Relaxed structures from a DFT study of Cu(acac)2 adsorbed on Al-terminated θ-CuAl2(001) precovered with 21.9 Cu per nm²

They can include metastable forms and reference structures, such as a clean host or a free molecule. Learned potentials proposed many of the starting structures, and made any amorphous part.

A slab (Al80C10Cu71H14O4), relaxed in rev-vdW-DF2 with the first 60 atoms held:
179
Lattice="13.5152 0 0 0 13.5152 0 0 0 27.5" pbc="T T F"
Al 2.275 0.068 6
Al 5.474 0.428 6
Al 13.447 2.275 6
Al 3.131 2.635 6
Al 7.681 2.771 6
Al 10.88 3.131 6
Al 5.338 4.978 6
Al 8.537 5.338 6
Al 13.087 5.474 6
Al 2.771 5.834 6
Al 10.744 7.681 6
Al 0.428 8.041 6
Al 4.978 8.177 6
Al 8.177 8.537 6
Al 2.635 10.384 6
Al 5.834 10.744 6
Al 10.384 10.88 6
Al 0.068 11.24 6
Al 8.041 13.087 6
Al 11.24 13.447 6
Cu 0 0 7.218
Cu 9.461 1.352 7.218
Cu 5.406 2.703 7.218
Cu 1.352 4.055 7.218
Cu 10.812 5.406 7.218
Cu 6.758 6.758 7.218
Cu 2.703 8.109 7.218
Cu 12.164 9.461 7.218
Cu 8.109 10.812 7.218
Cu 4.055 12.164 7.218
Al 3.987 0.924 8.435
Al 7.186 1.284 8.435
Al 11.736 1.419 8.435
Al 1.419 1.779 8.435
Al 9.393 3.627 8.435
Al 12.591 3.987 8.435
Al 3.627 4.122 8.435
Al 6.826 4.482 8.435
Al 1.284 6.33 8.435
Al 4.482 6.69 8.435
Al 9.033 6.826 8.435
Al 12.232 7.186 8.435
Al 6.69 9.033 8.435
Al 9.889 9.393 8.435
Al 0.924 9.529 8.435
Al 4.122 9.889 8.435
Al 12.096 11.736 8.435
Al 1.779 12.096 8.435
Al 6.33 12.232 8.435
Al 9.529 12.591 8.435
Cu 0 0 9.653
Cu 9.461 1.352 9.653
Cu 5.406 2.703 9.653
Cu 1.352 4.055 9.653
Cu 10.812 5.406 9.653
Cu 6.758 6.758 9.653
Cu 2.703 8.109 9.653
Cu 12.164 9.461 9.653
Cu 8.109 10.812 9.653
Cu 4.055 12.164 9.653
Al 2.298 0.148 10.579
Al 11.238 13.431 10.627
Al 7.701 2.729 10.749
Al 2.79 5.854 10.698
Al 0.425 8.059 10.735
Al 4.953 8.134 10.727
Al 2.62 10.373 10.747
Al 5.51 0.487 10.803
Al 10.858 3.171 10.814
Al 5.502 4.966 10.831
Al 13.088 5.385 10.801
Al 8.599 5.462 10.832
Al 10.752 7.683 10.836
Al 5.823 10.784 10.762
Al 10.374 10.87 10.841
Al 8.022 13.043 10.84
Al 13.491 2.292 10.883
Al 8.148 8.542 10.905
Al 0.02 11.225 10.855
Al 3.204 2.711 10.952
Cu 2.607 8.176 12.098
Cu 4.151 12.277 12.078
Cu 0.008 0.005 12.227
Cu 9.345 1.231 12.16
Cu 5.449 2.784 12.234
Cu 1.41 4.014 12.233
Cu 10.833 5.454 12.249
Cu 12.175 9.429 12.212
Cu 8.046 10.776 12.182
Cu 6.798 6.768 12.266
Cu 7.535 4.214 12.645
Cu 3.853 4.946 12.637
Cu 6.076 9.167 12.591
Cu 12.986 6.958 12.667
Cu 2.56 0.894 12.812
Al 11.693 1.643 12.839
Al 1.829 11.878 12.758
Cu 10.953 12.741 12.881
Al 1.81 6.257 13.429
Al 3.648 9.992 13.402
Al 4.953 0.65 13.532
Al 4.584 7.357 13.519
Al 10.164 10.366 13.5
Al 7.399 1.832 13.642
Al 9.818 3.451 13.568
Al 10.839 7.7 13.605
Al 6.018 11.455 13.648
Al 12.853 4.742 13.722
Al 8.522 12.723 13.697
Al 0.65 2.084 13.808
Al 12.898 11.403 13.796
Al 8.658 6.05 13.86
Al 0.56 8.778 13.917
Al 3.53 3.019 14.02
Al 7.985 8.777 14.021
Al 5.827 5.067 14.12
Cu 3.727 12.211 14.629
Cu 10.007 1.004 14.747
Cu 1.221 13.237 14.69
Cu 12.422 0.345 14.907
Cu 1.504 4.159 14.894
Cu 11.985 2.786 15.01
Cu 5.369 9.352 15.047
Cu 1.749 10.696 14.97
Cu 10.76 5.308 15.064
Cu 2.873 8.265 15.077
Cu 7.708 3.859 15.175
Cu 3.546 5.578 15.187
Cu 6.493 13.325 15.227
Cu 11.807 9.524 15.286
Cu 10.852 11.978 15.255
Cu 3.251 1.008 15.351
Cu 12.46 7.105 15.394
Cu 5.569 2.226 15.543
Cu 9.649 7.57 15.705
Cu 1.248 6.496 15.804
Cu 7.087 10.946 15.826
Cu 5.353 7.067 15.943
Cu 9.371 10.076 15.903
Cu 7.972 1.58 16.093
Cu 9.852 3.21 16.083
Cu 0.629 1.832 16.216
Cu 7.622 6.115 16.151
Cu 13.223 11.743 16.179
Cu 8.736 12.711 16.172
Cu 12.944 4.733 16.254
Cu 5.621 4.59 16.444
Cu 7.369 8.542 16.351
Cu 0.6 8.866 16.36
Cu 3.435 3.367 16.465
Cu 2.235 12.489 16.733
O 1.807 0.904 17.714
O 0.416 3.474 17.661
H 1.267 5.955 18.129
O 2.691 11.175 18.103
O 13.259 11.452 18.108
H 4.316 0.196 18.164
C 2.701 1.599 18.322
C 1.464 3.836 18.311
H 4.419 9.34 18.258
C 1.029 9.444 18.377
C 2.374 9.983 18.359
C 2.624 3.019 18.489
H 3.254 8.002 18.535
H 11.241 9.844 18.469
C 13.347 10.233 18.476
H 0.961 8.456 18.843
C 3.489 9.05 18.766
C 3.859 0.854 18.922
C 1.453 5.205 18.925
H 3.396 3.448 19.13
C 12.119 9.615 19.092
H 12.206 8.528 19.221
H 4.627 1.524 19.327
H 2.388 5.45 19.443
H 0.607 5.276 19.627
H 3.479 0.199 19.724
H 3.65 9.137 19.854
H 11.952 10.083 20.076

A slab (Al80C10Cu71H14O4), relaxed in rev-vdW-DF2 with the first 60 atoms held:
179
Lattice="13.5152 0 0 0 13.5152 0 0 0 27.5" pbc="T T F"
Al 2.275 0.068 6
Al 5.474 0.428 6
Al 13.447 2.275 6
Al 3.131 2.635 6
Al 7.681 2.771 6
Al 10.88 3.131 6
Al 5.338 4.978 6
Al 8.537 5.338 6
Al 13.087 5.474 6
Al 2.771 5.834 6
Al 10.744 7.681 6
Al 0.428 8.041 6
Al 4.978 8.177 6
Al 8.177 8.537 6
Al 2.635 10.384 6
Al 5.834 10.744 6
Al 10.384 10.88 6
Al 0.068 11.24 6
Al 8.041 13.087 6
Al 11.24 13.447 6
Cu 0 0 7.218
Cu 9.461 1.352 7.218
Cu 5.406 2.703 7.218
Cu 1.352 4.055 7.218
Cu 10.812 5.406 7.218
Cu 6.758 6.758 7.218
Cu 2.703 8.109 7.218
Cu 12.164 9.461 7.218
Cu 8.109 10.812 7.218
Cu 4.055 12.164 7.218
Al 3.987 0.924 8.435
Al 7.186 1.284 8.435
Al 11.736 1.419 8.435
Al 1.419 1.779 8.435
Al 9.393 3.627 8.435
Al 12.591 3.987 8.435
Al 3.627 4.122 8.435
Al 6.826 4.482 8.435
Al 1.284 6.33 8.435
Al 4.482 6.69 8.435
Al 9.033 6.826 8.435
Al 12.232 7.186 8.435
Al 6.69 9.033 8.435
Al 9.889 9.393 8.435
Al 0.924 9.529 8.435
Al 4.122 9.889 8.435
Al 12.096 11.736 8.435
Al 1.779 12.096 8.435
Al 6.33 12.232 8.435
Al 9.529 12.591 8.435
Cu 0 0 9.653
Cu 9.461 1.352 9.653
Cu 5.406 2.703 9.653
Cu 1.352 4.055 9.653
Cu 10.812 5.406 9.653
Cu 6.758 6.758 9.653
Cu 2.703 8.109 9.653
Cu 12.164 9.461 9.653
Cu 8.109 10.812 9.653
Cu 4.055 12.164 9.653
Al 13.108 5.517 10.625
Al 3.144 2.656 10.742
Al 7.638 2.697 10.691
Al 2.82 5.815 10.717
Al 4.97 8.156 10.692
Al 5.858 10.862 10.744
Al 11.207 13.474 10.713
Al 8.561 5.424 10.752
Al 8.19 8.534 10.846
Al 10.331 10.766 10.786
Al 2.228 13.492 10.819
Al 5.418 0.454 10.885
Al 13.44 2.235 10.871
Al 10.873 3.152 10.902
Al 5.49 4.909 10.871
Al 10.78 7.688 10.907
Al 0.463 8.106 10.85
Al 2.604 10.432 10.882
Al 0.011 11.218 10.915
Al 8.001 13.097 10.891
Cu 9.376 1.48 12.141
Cu 1.436 4.057 12.104
Cu 2.788 8.18 12.12
Cu 10.799 5.474 12.204
Cu 6.73 6.907 12.213
Cu 8.094 10.763 12.165
Cu 4.141 12.168 12.23
Cu 0.023 13.413 12.225
Cu 5.501 2.684 12.327
Cu 12.226 9.386 12.289
Cu 3.354 1.186 12.646
Cu 7.993 3.996 12.639
Cu 4.328 6.227 12.582
Cu 5.69 9.402 12.643
Cu 11.466 11.954 12.557
Cu 13.151 6.583 12.773
Al 12.669 3.977 12.95
Al 11.501 0.925 13.343
Al 9.042 12.776 13.437
Al 0.999 1.875 13.506
Al 2.025 6.145 13.525
Al 8.763 6.196 13.532
Al 0.848 8.768 13.606
Al 3.484 10.114 13.566
Al 10.198 10.102 13.641
Al 2.049 12.686 13.631
Al 3.356 3.573 13.696
Al 7.793 8.746 13.672
Al 5.386 0.341 13.766
Al 10.159 3.459 13.803
Al 5.984 4.902 13.838
Al 7.571 1.9 13.873
Al 11.149 7.501 13.857
Al 13.205 11.15 14.008
Al 6.353 11.349 13.975
Al 5.167 7.787 14.385
Cu 0.959 4.217 14.765
Cu 13.191 0.149 14.944
Cu 9.709 1.202 15.039
Cu 5.349 2.647 14.976
Cu 12.339 2.603 15.017
Cu 11.977 5.181 15.033
Cu 10.977 12.316 15.005
Cu 3.259 1.192 15.11
Cu 8.069 4.232 15.088
Cu 3.891 5.725 15.061
Cu 0.342 6.799 15.197
Cu 2.658 8.061 15.22
Cu 3.979 12.172 15.222
Cu 1.874 10.638 15.315
Cu 7.535 13.312 15.311
Cu 8.593 10.95 15.39
Cu 9.351 8.424 15.471
Cu 7.318 6.727 15.634
Cu 9.747 5.978 15.841
Cu 6.795 9.172 15.928
Cu 4.382 9.794 15.887
Cu 1.12 1.982 15.964
Cu 0.035 9.136 15.964
Cu 11.229 10.01 15.951
Cu 1.736 13.018 16.124
Cu 3.209 3.522 16.175
Cu 10.275 3.508 16.235
Cu 11.674 7.535 16.2
Cu 5.388 0.489 16.279
Cu 5.866 4.675 16.29
Cu 7.447 2.167 16.359
Cu 6.149 11.546 16.367
Cu 13.158 11.59 16.353
Cu 4.915 7.44 16.716
Cu 8.151 4.763 17.435
H 1.283 5.842 17.652
O 3.5 4.498 17.885
H 8.838 0.073 18.109
H 10.617 0.334 18.054
O 8.223 2.548 18.239
C 9.432 2.132 18.327
C 10.579 3 18.314
O 6.234 5.09 18.263
C 3.322 5.684 18.287
H 11.539 2.486 18.418
C 9.673 0.659 18.517
C 1.914 6.173 18.493
C 4.408 6.583 18.614
H 1.849 7.265 18.591
C 5.779 6.197 18.741
C 10.57 4.367 18.782
H 12.729 4.489 18.757
O 9.548 5.111 18.828
H 7.641 7.252 18.89
H 11.88 6.022 19.171
H 4.117 7.487 19.157
C 11.874 4.93 19.288
H 1.514 5.707 19.409
C 6.741 7.068 19.498
H 9.742 0.457 19.601
H 6.296 8.026 19.794
H 11.979 4.694 20.36
H 7.072 6.523 20.396

A slab (Al80C10Cu71H14O4), relaxed in rev-vdW-DF2 with the first 60 atoms held:
179
Lattice="13.5152 0 0 0 13.5152 0 0 0 27.5" pbc="T T F"
Al 2.275 0.068 6
Al 5.474 0.428 6
Al 13.447 2.275 6
Al 3.131 2.635 6
Al 7.681 2.771 6
Al 10.88 3.131 6
Al 5.338 4.978 6
Al 8.537 5.338 6
Al 13.087 5.474 6
Al 2.771 5.834 6
Al 10.744 7.681 6
Al 0.428 8.041 6
Al 4.978 8.177 6
Al 8.177 8.537 6
Al 2.635 10.384 6
Al 5.834 10.744 6
Al 10.384 10.88 6
Al 0.068 11.24 6
Al 8.041 13.087 6
Al 11.24 13.447 6
Cu 0 0 7.218
Cu 9.461 1.352 7.218
Cu 5.406 2.703 7.218
Cu 1.352 4.055 7.218
Cu 10.812 5.406 7.218
Cu 6.758 6.758 7.218
Cu 2.703 8.109 7.218
Cu 12.164 9.461 7.218
Cu 8.109 10.812 7.218
Cu 4.055 12.164 7.218
Al 3.987 0.924 8.435
Al 7.186 1.284 8.435
Al 11.736 1.419 8.435
Al 1.419 1.779 8.435
Al 9.393 3.627 8.435
Al 12.591 3.987 8.435
Al 3.627 4.122 8.435
Al 6.826 4.482 8.435
Al 1.284 6.33 8.435
Al 4.482 6.69 8.435
Al 9.033 6.826 8.435
Al 12.232 7.186 8.435
Al 6.69 9.033 8.435
Al 9.889 9.393 8.435
Al 0.924 9.529 8.435
Al 4.122 9.889 8.435
Al 12.096 11.736 8.435
Al 1.779 12.096 8.435
Al 6.33 12.232 8.435
Al 9.529 12.591 8.435
Cu 0 0 9.653
Cu 9.461 1.352 9.653
Cu 5.406 2.703 9.653
Cu 1.352 4.055 9.653
Cu 10.812 5.406 9.653
Cu 6.758 6.758 9.653
Cu 2.703 8.109 9.653
Cu 12.164 9.461 9.653
Cu 8.109 10.812 9.653
Cu 4.055 12.164 9.653
Al 3.133 2.599 10.59
Al 4.981 8.178 10.642
Al 5.384 4.98 10.711
Al 2.765 5.833 10.706
Al 0.467 8.063 10.73
Al 11.221 13.426 10.658
Al 7.629 2.71 10.77
Al 13.086 5.344 10.759
Al 8.539 5.466 10.8
Al 2.598 10.399 10.811
Al 5.846 10.829 10.76
Al 2.209 13.488 10.751
Al 5.491 0.453 10.85
Al 13.479 2.264 10.929
Al 10.785 7.659 10.948
Al 8.195 8.545 10.939
Al 10.37 10.831 10.924
Al 0.023 11.22 10.886
Al 8.049 13.061 10.888
Al 10.763 3.168 10.953
Cu 4.04 12.252 12.118
Cu 9.389 1.283 12.226
Cu 5.235 2.725 12.184
Cu 1.584 3.85 12.23
Cu 10.845 5.426 12.23
Cu 6.708 6.898 12.235
Cu 2.838 8.129 12.151
Cu 12.168 9.401 12.215
Cu 8.028 10.76 12.245
Cu 0.003 13.428 12.235
Cu 2.759 1.436 12.621
Cu 8.634 3.868 12.629
Cu 13.019 6.88 12.591
Cu 5.634 9.272 12.646
Cu 4.048 5.304 12.7
Cu 10.971 12.671 12.915
Al 11.776 1.591 13
Al 1.807 6.142 13.397
Al 12.927 4.487 13.493
Al 6.323 4.664 13.477
Al 8.857 6.287 13.542
Al 3.38 10.203 13.451
Al 4.865 0.635 13.594
Al 7.375 1.905 13.595
Al 0.735 8.851 13.553
Al 10.117 10.152 13.615
Al 6.03 11.588 13.598
Al 2.008 12.691 13.599
Al 12.975 11.299 13.731
Al 8.591 12.797 13.754
Al 0.851 2 13.971
Al 11.276 7.598 14.002
Al 7.557 8.931 14.047
Al 3.509 3.358 14.136
Al 4.965 7.258 14.076
Al 10.404 3.768 14.192
Cu 12.789 0.087 14.892
Cu 2.725 8.207 14.926
Cu 10.267 0.991 14.979
Cu 0.03 6.612 15.008
Cu 5.062 9.611 15.113
Cu 1.683 10.607 15.14
Cu 6.521 0.022 15.185
Cu 3.038 1.099 15.167
Cu 12.314 2.569 15.235
Cu 7.948 4.043 15.189
Cu 3.369 5.625 15.183
Cu 4.034 12.118 15.155
Cu 5.623 2.413 15.344
Cu 1.125 4.286 15.327
Cu 10.813 11.998 15.271
Cu 7.211 6.543 15.357
Cu 9.348 8.013 15.443
Cu 5.555 4.82 15.839
Cu 11.315 9.612 15.822
Cu 12.044 4.865 15.94
Cu 8.955 10.421 15.91
Cu 8.094 1.736 16.011
Cu 9.695 5.642 15.967
Cu 6.675 11.266 15.99
Cu 1.457 12.899 15.967
Cu 0.163 8.824 16.052
Cu 13.059 11.319 16.183
Cu 8.677 12.854 16.215
Cu 0.838 1.769 16.405
Cu 10.07 3.159 16.425
Cu 11.626 7.256 16.412
Cu 4.749 7.278 16.506
Cu 7.113 8.821 16.462
Cu 3.458 3.494 16.57
Cu 1.694 6.682 16.689
O 3.743 2.026 17.95
O 3.17 7.311 17.939
O 5.877 8.252 17.943
O 2.046 4.303 17.957
C 2.72 1.462 18.429
C 1.395 2.046 18.437
C 1.205 3.476 18.431
H 13.122 4.91 18.514
H 3.706 13.077 18.561
H 1.058 8.683 18.942
H 6.67 10.647 18.912
H 0.639 1.478 18.987
C 3.092 8.055 18.986
C 5.465 8.895 18.989
C 2.914 0.116 19.082
C 13.482 4.037 19.082
H 1.986 13.042 19.096
H 12.679 3.293 19.165
C 4.172 8.786 19.516
C 1.74 8.153 19.632
C 6.459 9.824 19.619
H 1.327 7.143 19.777
H 7.412 9.297 19.78
H 3.237 0.276 20.125
H 0.232 4.381 20.096
H 3.967 9.367 20.413
H 1.764 8.687 20.589
H 6.102 10.247 20.565

A slab (Al80C10Cu71H14O4), relaxed in rev-vdW-DF2 with the first 60 atoms held:
179
Lattice="13.5152 0 0 0 13.5152 0 0 0 27.5" pbc="T T F"
Al 2.275 0.068 6
Al 5.474 0.428 6
Al 13.447 2.275 6
Al 3.131 2.635 6
Al 7.681 2.771 6
Al 10.88 3.131 6
Al 5.338 4.978 6
Al 8.537 5.338 6
Al 13.087 5.474 6
Al 2.771 5.834 6
Al 10.744 7.681 6
Al 0.428 8.041 6
Al 4.978 8.177 6
Al 8.177 8.537 6
Al 2.635 10.384 6
Al 5.834 10.744 6
Al 10.384 10.88 6
Al 0.068 11.24 6
Al 8.041 13.087 6
Al 11.24 13.447 6
Cu 0 0 7.218
Cu 9.461 1.352 7.218
Cu 5.406 2.703 7.218
Cu 1.352 4.055 7.218
Cu 10.812 5.406 7.218
Cu 6.758 6.758 7.218
Cu 2.703 8.109 7.218
Cu 12.164 9.461 7.218
Cu 8.109 10.812 7.218
Cu 4.055 12.164 7.218
Al 3.987 0.924 8.435
Al 7.186 1.284 8.435
Al 11.736 1.419 8.435
Al 1.419 1.779 8.435
Al 9.393 3.627 8.435
Al 12.591 3.987 8.435
Al 3.627 4.122 8.435
Al 6.826 4.482 8.435
Al 1.284 6.33 8.435
Al 4.482 6.69 8.435
Al 9.033 6.826 8.435
Al 12.232 7.186 8.435
Al 6.69 9.033 8.435
Al 9.889 9.393 8.435
Al 0.924 9.529 8.435
Al 4.122 9.889 8.435
Al 12.096 11.736 8.435
Al 1.779 12.096 8.435
Al 6.33 12.232 8.435
Al 9.529 12.591 8.435
Cu 0 0 9.653
Cu 9.461 1.352 9.653
Cu 5.406 2.703 9.653
Cu 1.352 4.055 9.653
Cu 10.812 5.406 9.653
Cu 6.758 6.758 9.653
Cu 2.703 8.109 9.653
Cu 12.164 9.461 9.653
Cu 8.109 10.812 9.653
Cu 4.055 12.164 9.653
Al 2.782 5.849 10.602
Al 3.191 2.629 10.703
Al 8.573 5.397 10.712
Al 13.128 5.469 10.683
Al 4.979 8.1 10.702
Al 5.835 10.771 10.683
Al 11.236 13.411 10.67
Al 2.249 13.478 10.725
Al 5.499 0.433 10.834
Al 7.689 2.717 10.803
Al 5.49 4.958 10.829
Al 0.451 8.098 10.814
Al 2.579 10.417 10.796
Al 10.893 3.095 10.864
Al 10.348 10.82 10.923
Al 0.009 11.243 10.913
Al 8.042 13.049 10.865
Al 0.093 2.21 10.996
Al 10.798 7.649 10.99
Al 8.199 8.525 10.952
Cu 10.801 5.306 12.139
Cu 2.762 8.196 12.103
Cu 4.063 12.132 12.098
Cu 9.362 1.251 12.219
Cu 5.413 2.742 12.19
Cu 1.584 3.936 12.192
Cu 12.151 9.454 12.244
Cu 7.959 10.777 12.207
Cu 6.73 6.802 12.297
Cu 0.02 13.459 12.27
Cu 2.307 1.437 12.605
Cu 3.815 5.247 12.601
Cu 12.819 6.858 12.649
Cu 5.455 9.406 12.648
Cu 7.855 4.303 12.714
Cu 10.899 12.585 12.904
Al 11.685 1.534 13.026
Al 12.833 4.154 13.107
Al 1.681 6.235 13.315
Al 9.078 6.612 13.331
Al 4.649 0.659 13.473
Al 3.24 10.191 13.537
Al 7.351 1.897 13.63
Al 0.724 8.886 13.571
Al 10.012 10.171 13.633
Al 2.046 12.667 13.586
Al 5.968 11.58 13.683
Al 8.475 12.766 13.743
Al 5.75 4.739 13.844
Al 4.624 7.384 13.759
Al 12.966 11.39 13.761
Al 9.879 3.57 13.944
Al 7.472 8.898 13.88
Al 3.357 3.251 13.972
Al 0.644 1.759 14.277
Al 11.555 8.064 14.316
Cu 11.516 5.497 14.619
Cu 9.938 1.083 14.865
Cu 1.135 4.248 14.907
Cu 12.361 0.135 14.983
Cu 7.07 6.557 15.049
Cu 12.044 2.883 15.118
Cu 3.308 5.658 15.121
Cu 0.189 6.739 15.139
Cu 2.547 8.172 15.146
Cu 6.256 0.017 15.197
Cu 2.983 1.123 15.237
Cu 7.6 3.972 15.248
Cu 4.878 9.59 15.21
Cu 1.542 10.724 15.19
Cu 3.95 12.134 15.223
Cu 5.42 2.427 15.305
Cu 10.54 12.027 15.298
Cu 9.279 8.081 15.367
Cu 9.321 5.648 15.682
Cu 8.679 10.453 15.831
Cu 1.138 13.114 15.845
Cu 13.385 9.028 15.976
Cu 7.789 1.699 16.087
Cu 11.032 9.717 16.146
Cu 6.399 11.265 16.144
Cu 5.447 4.85 16.222
Cu 4.902 7.293 16.161
Cu 12.814 11.454 16.198
Cu 8.411 12.865 16.224
Cu 6.935 8.765 16.282
Cu 9.707 3.233 16.388
Cu 3.321 3.464 16.399
Cu 11.463 7.168 16.534
Cu 0.959 2.072 16.626
Cu 13.012 4.911 16.658
O 12.525 2.904 17.282
H 11.67 0.466 17.814
H 2.081 6.912 17.941
O 11.501 5.639 17.96
C 11.548 2.584 18.062
O 0.896 4.601 18.159
O 1.698 1.824 18.446
C 10.495 3.49 18.397
C 2.107 4.822 18.412
C 10.533 4.927 18.402
C 3.104 3.773 18.514
H 9.114 6.535 18.457
H 4.068 0.652 18.579
C 11.568 1.202 18.631
C 2.815 2.377 18.709
C 2.536 6.242 18.687
H 3.627 6.372 18.685
H 4.077 4.101 18.891
H 9.709 3.063 19.025
C 9.395 5.659 19.062
H 10.674 0.972 19.223
H 8.516 5.021 19.213
H 12.468 1.107 19.261
C 3.894 1.488 19.274
H 4.839 2.017 19.45
H 2.143 6.534 19.675
H 9.744 6.034 20.039
H 3.535 1.054 20.22

A slab (Al80Cu70), relaxed in rev-vdW-DF2 with the first 60 atoms held:
150
Lattice="13.5152 0 0 0 13.5152 0 0 0 27.5" pbc="T T F"
Al 2.275 0.068 6
Al 5.474 0.428 6
Al 13.447 2.275 6
Al 3.131 2.635 6
Al 7.681 2.771 6
Al 10.88 3.131 6
Al 5.338 4.978 6
Al 8.537 5.338 6
Al 13.087 5.474 6
Al 2.771 5.834 6
Al 10.744 7.681 6
Al 0.428 8.041 6
Al 4.978 8.177 6
Al 8.177 8.537 6
Al 2.635 10.384 6
Al 5.834 10.744 6
Al 10.384 10.88 6
Al 0.068 11.24 6
Al 8.041 13.087 6
Al 11.24 13.447 6
Cu 0 0 7.218
Cu 9.461 1.352 7.218
Cu 5.406 2.703 7.218
Cu 1.352 4.055 7.218
Cu 10.812 5.406 7.218
Cu 6.758 6.758 7.218
Cu 2.703 8.109 7.218
Cu 12.164 9.461 7.218
Cu 8.109 10.812 7.218
Cu 4.055 12.164 7.218
Al 3.987 0.924 8.435
Al 7.186 1.284 8.435
Al 11.736 1.419 8.435
Al 1.419 1.779 8.435
Al 9.393 3.627 8.435
Al 12.591 3.987 8.435
Al 3.627 4.122 8.435
Al 6.826 4.482 8.435
Al 1.284 6.33 8.435
Al 4.482 6.69 8.435
Al 9.033 6.826 8.435
Al 12.232 7.186 8.435
Al 6.69 9.033 8.435
Al 9.889 9.393 8.435
Al 0.924 9.529 8.435
Al 4.122 9.889 8.435
Al 12.096 11.736 8.435
Al 1.779 12.096 8.435
Al 6.33 12.232 8.435
Al 9.529 12.591 8.435
Cu 0 0 9.653
Cu 9.461 1.352 9.653
Cu 5.406 2.703 9.653
Cu 1.352 4.055 9.653
Cu 10.812 5.406 9.653
Cu 6.758 6.758 9.653
Cu 2.703 8.109 9.653
Cu 12.164 9.461 9.653
Cu 8.109 10.812 9.653
Cu 4.055 12.164 9.653
Al 3.124 2.619 10.716
Al 7.635 2.726 10.74
Al 13.082 5.415 10.73
Al 2.763 5.821 10.722
Al 4.982 8.182 10.655
Al 5.864 10.871 10.733
Al 11.22 13.506 10.741
Al 5.407 4.94 10.801
Al 8.554 5.468 10.775
Al 0.492 8.126 10.763
Al 10.337 10.778 10.764
Al 2.222 13.457 10.833
Al 5.424 0.439 10.884
Al 13.412 2.24 10.899
Al 10.87 3.175 10.903
Al 8.226 8.508 10.86
Al 2.621 10.405 10.886
Al 0.021 11.229 10.911
Al 8.014 13.106 10.885
Al 10.831 7.662 10.958
Cu 9.446 1.477 12.147
Cu 1.363 3.976 12.125
Cu 8.072 10.754 12.148
Cu 10.791 5.423 12.248
Cu 6.646 6.903 12.208
Cu 2.868 8.133 12.155
Cu 4.137 12.153 12.248
Cu 0.023 13.427 12.242
Cu 5.444 2.638 12.277
Cu 12.23 9.424 12.272
Cu 12.994 6.925 12.598
Cu 5.552 9.437 12.633
Cu 11.454 11.935 12.554
Cu 3.252 1.212 12.681
Cu 8.384 3.968 12.664
Cu 4.186 5.926 12.696
Al 11.509 0.857 13.436
Al 9.056 12.746 13.423
Al 12.852 4.569 13.507
Al 1.833 6.148 13.468
Al 0.905 1.959 13.582
Al 8.764 6.24 13.598
Al 0.861 8.793 13.59
Al 7.653 8.751 13.647
Al 10.143 10.042 13.578
Al 3.389 10.136 13.599
Al 3.39 3.583 13.68
Al 6.117 4.82 13.67
Al 2.033 12.715 13.682
Al 5.351 0.362 13.758
Al 7.604 1.886 13.758
Al 10.393 3.41 13.871
Al 6.302 11.361 13.937
Al 11.186 7.494 14.026
Al 13.21 11.164 13.994
Al 4.902 7.717 14.224
Cu 13.218 0.114 15.007
Cu 5.474 2.648 14.96
Cu 10.967 12.248 15.011
Cu 3.294 1.122 15.14
Cu 9.702 1.098 15.139
Cu 12.401 2.573 15.109
Cu 1.187 4.275 15.145
Cu 0.095 6.695 15.094
Cu 7.935 4.233 15.183
Cu 3.484 5.701 15.248
Cu 8.528 10.865 15.307
Cu 3.959 12.126 15.262
Cu 7.511 13.241 15.264
Cu 2.461 8.029 15.366
Cu 9.256 8.325 15.402
Cu 1.812 10.596 15.37
Cu 7.227 6.701 15.557
Cu 11.945 4.956 15.804
Cu 9.671 5.886 15.937
Cu 13.488 9.031 15.943
Cu 6.696 9.124 15.887
Cu 4.304 9.703 15.893
Cu 11.172 9.897 15.863
Cu 1.188 1.931 16.039
Cu 3.375 3.386 16.141
Cu 5.606 4.842 16.129
Cu 7.595 2.027 16.233
Cu 9.96 3.367 16.24
Cu 1.739 12.957 16.183
Cu 5.427 0.482 16.28
Cu 6.112 11.495 16.344
Cu 11.58 7.445 16.379
Cu 13.112 11.498 16.35
Cu 4.945 7.292 16.517
